Relaxed crystal structures

Gd4Si2O7S3 (I41/amd), relaxed in r2SCAN:
{"group": "I4_1/amd", "origin": 2, "cell": {"a": 11.775, "c": 13.828}, "sites": [["Gd", "16h", 0, 0.0135, 0.342], ["Gd", "16g", 0.1717, 0.4217, 0.875], ["S", "16f", 0.3527, 0, 0], ["S", "4a", 0, 0.75, 0.125], ["S", "4b", 0, 0.25, 0.375], ["Si", "16h", 0, 0.1252, 0.0969], ["O", "32i", 0.121, 0.1092, 0.0423], ["O", "16h", 0, 0.0198, 0.1744], ["O", "8e", 0, 0.25, 0.1476]]}

Na2Gd2HfSi3O12 (Ibca), relaxed in r2SCAN:
{"group": "Ibca", "cell": {"a": 12.499, "b": 12.462, "c": 12.414}, "sites": [["Na", "8c", 0.1393, 0, 0.25], ["Na", "8d", 0.25, 0.1219, 0], ["Gd", "8e", 0, 0.25, 0.1284], ["Hf", "8a", 0, 0, 0], ["Gd", "8b", 0.25, 0.25, 0.25], ["Si", "8c", 0.3859, 0, 0.25], ["Si", "8d", 0.25, 0.3782, 0], ["Si", "8e", 0, 0.25, 0.3781], ["O", "16f", -0.0305, 0.0522, 0.1573], ["O", "16f", 0.1559, -0.0407, 0.0452], ["O", "16f", 0.0414, 0.1587, -0.0346], ["O", "16f", 0.3113, 0.2048, 0.4159], ["O", "16f", 0.4159, 0.3026, 0.2067], ["O", "16f", 0.1907, 0.4111, 0.3042]]}

Gd5Si3O12N (P63/m), relaxed in r2SCAN:
{"group": "P6_3/m", "cell": {"a": 9.51, "c": 6.87}, "sites": [["Gd", "4f", "1/3", "2/3", 0.0011], ["Gd", "6h", 0.2287, 0.0003, 0.25], ["Si", "6h", 0.4077, 0.3746, 0.25], ["O", "6h", 0.3363, 0.4972, 0.25], ["O", "6h", 0.6057, 0.4694, 0.25], ["O", "12i", 0.3518, 0.2575, 0.0587], ["N", "2a", 0, 0, 0.25]]}

Li2GdSiO3N (Cm), relaxed in r2SCAN:
{"group": "Cm", "cell": {"a": 7.242, "b": 7.172, "c": 4.684, "beta": 137.16}, "sites": [["Si", "2a", 0, 0, 0], ["Gd", "2a", 0.4858, 0, -0.0091], ["Li", "4b", 0.4972, 0.2519, 0.5073], ["N", "2a", 0.328, 0, 0.2745], ["O", "2a", 0.9508, 0, 0.2957], ["O", "4b", 0.8376, 0.1887, 0.6972]]}

LiGdSi2N4 (I-4), relaxed in r2SCAN:
{"group": "I-4", "cell": {"a": 5.044, "c": 7.02}, "sites": [["Si", "2a", 0, 0, 0], ["Gd", "2b", 0, 0, 0.5], ["Si", "2c", 0, 0.5, 0.25], ["Li", "2d", 0, 0.5, 0.75], ["N", "8g", 0.1627, 0.2381, 0.1366]]}

NaGdSi2N4 (I-4), relaxed in r2SCAN:
{"group": "I-4", "cell": {"a": 5.168, "c": 7.018}, "sites": [["Si", "2a", 0, 0, 0], ["Gd", "2b", 0, 0, 0.5], ["Si", "2c", 0, 0.5, 0.25], ["Na", "2d", 0, 0.5, 0.75], ["N", "8g", 0.1504, 0.2477, 0.129]]}

GdSiPN4 (I-4), relaxed in r2SCAN:
{"group": "I-4", "cell": {"a": 5.054, "c": 6.703}, "sites": [["P", "2a", 0, 0, 0], ["Gd", "2b", 0, 0, 0.5], ["Si", "2c", 0, 0.5, 0.25], ["N", "8g", 0.1422, 0.2316, 0.1344]]}

LiGdSi2N4 (I-4), relaxed in HSE06:
{"group": "I-4", "cell": {"a": 5.04, "c": 7.007}, "sites": [["Si", "2a", 0, 0, 0], ["Gd", "2b", 0, 0, 0.5], ["Si", "2c", 0, 0.5, 0.25], ["Li", "2d", 0, 0.5, 0.75], ["N", "8g", 0.1627, 0.2382, 0.1367]]}

LiGdGeSiN4 (I-4), relaxed in HSE06:
{"group": "I-4", "cell": {"a": 5.13, "c": 6.995}, "sites": [["Si", "2a", 0, 0, 0], ["Gd", "2b", 0, 0, 0.5], ["Ge", "2c", 0, 0.5, 0.25], ["Li", "2d", 0, 0.5, 0.75], ["N", "8g", 0.1764, 0.2259, 0.1342]]}

GdMgAlSiN4 (I-4), relaxed in HSE06:
{"group": "I-4", "cell": {"a": 5.129, "c": 7.015}, "sites": [["Si", "2a", 0, 0, 0], ["Gd", "2b", 0, 0, 0.5], ["Al", "2c", 0, 0.5, 0.25], ["Mg", "2d", 0, 0.5, 0.75], ["N", "8g", 0.1838, 0.2193, 0.1366]]}

LiGdSi2N4 (Pca21), relaxed in r2SCAN:
{"group": "Pca2_1", "cell": {"a": 10.007, "b": 4.986, "c": 14.261}, "sites": [["Gd", "4a", -0.0006, 0.5073, 0.065], ["Gd", "4a", 0.267, 0.0469, 0.3144], ["Li", "4a", -0.0042, 0.0403, 0.4344], ["Li", "4a", 0.2741, 0.5159, 0.1961], ["Si", "4a", 0.0031, 0.0447, 0.1983], ["Si", "4a", 0.0217, 0.5321, 0.3164], ["Si", "4a", 0.2543, 0.0138, 0.0664], ["Si", "4a", 0.2751, 0.5061, 0.4348], ["N", "4a", 0.322, 0.2625, -0.0078], ["N", "4a", 0.3263, 0.7834, 0.4961], ["N", "4a", 0.3734, 0.84, 0.1291], ["N", "4a", 0.425, 0.3386, 0.4084], ["N", "4a", 0.9947, 0.1892, 0.3073], ["N", "4a", 0.9684, 0.7055, 0.216], ["N", "4a", 0.1514, 0.1602, 0.1504], ["N", "4a", 0.1935, 0.5857, 0.3307]]}

NaGdSi2N4 (Pca21), relaxed in HSE06:
{"group": "Pca2_1", "cell": {"a": 10.274, "b": 5.106, "c": 14.41}, "sites": [["Gd", "4a", -0.0013, 0.537, 0.065], ["Gd", "4a", 0.2806, 0.0441, 0.3255], ["Na", "4a", 0.0194, -0.0076, 0.4472], ["Na", "4a", 0.2617, 0.5465, 0.1933], ["Si", "4a", 0.019, 0.0267, 0.1986], ["Si", "4a", 0.0137, 0.5234, 0.3189], ["Si", "4a", 0.2701, 0.0091, 0.0751], ["Si", "4a", 0.2669, 0.521, 0.443], ["N", "4a", 0.313, 0.2803, 0.0065], ["N", "4a", 0.315, 0.7861, 0.5081], ["N", "4a", 0.4206, 0.874, 0.1063], ["N", "4a", 0.4105, 0.3745, 0.4079], ["N", "4a", 0.9831, 0.1914, 0.3005], ["N", "4a", 0.9757, 0.699, 0.2184], ["N", "4a", 0.1818, 0.086, 0.1744], ["N", "4a", 0.1738, 0.6089, 0.3484]]}

NaLiGd2Si4N8 (Pca21), relaxed in HSE06:
{"group": "Pca2_1", "cell": {"a": 10.181, "b": 5.046, "c": 14.278}, "sites": [["Gd", "4a", 0.9955, 0.5364, 0.065], ["Gd", "4a", 0.2679, 0.0516, 0.3301], ["Li", "4a", -0.0068, -0.0037, 0.4483], ["Na", "4a", 0.2607, 0.5489, 0.1925], ["Si", "4a", 0.017, 0.0234, 0.2017], ["Si", "4a", 0.0177, 0.521, 0.3218], ["Si", "4a", 0.2688, 0.0103, 0.0743], ["Si", "4a", 0.273, 0.519, 0.4427], ["N", "4a", 0.3133, 0.2759, 1.0026], ["N", "4a", 0.3204, 0.7906, 0.5061], ["N", "4a", 0.4195, 0.8774, 0.1072], ["N", "4a", 0.4188, 0.3601, 0.4128], ["N", "4a", 0.9883, 0.1807, 0.3085], ["N", "4a", 0.9762, 0.6909, 0.2202], ["N", "4a", 0.1799, 0.0886, 0.1742], ["N", "4a", 0.1823, 0.5962, 0.3454]]}

LiGdSi2N4 (Pc), relaxed in r2SCAN:
{"group": "Pn", "cell": {"a": 5.06, "b": 5.217, "c": 6.963, "beta": 89.87}, "sites": [["Gd", "2a", 0.94, 0.8095, 0.625], ["Li", "2a", 0.4508, 0.661, 0.3756], ["Si", "2a", -0.0419, 0.7989, 0.1294], ["Si", "2a", 0.4571, 0.6827, 0.8786], ["N", "2a", 0.2983, 0.7675, 0.092], ["N", "2a", 0.7927, 0.6997, 0.9258], ["N", "2a", 0.4024, 0.8721, 0.6727], ["N", "2a", 0.856, 0.626, 0.3281]]}
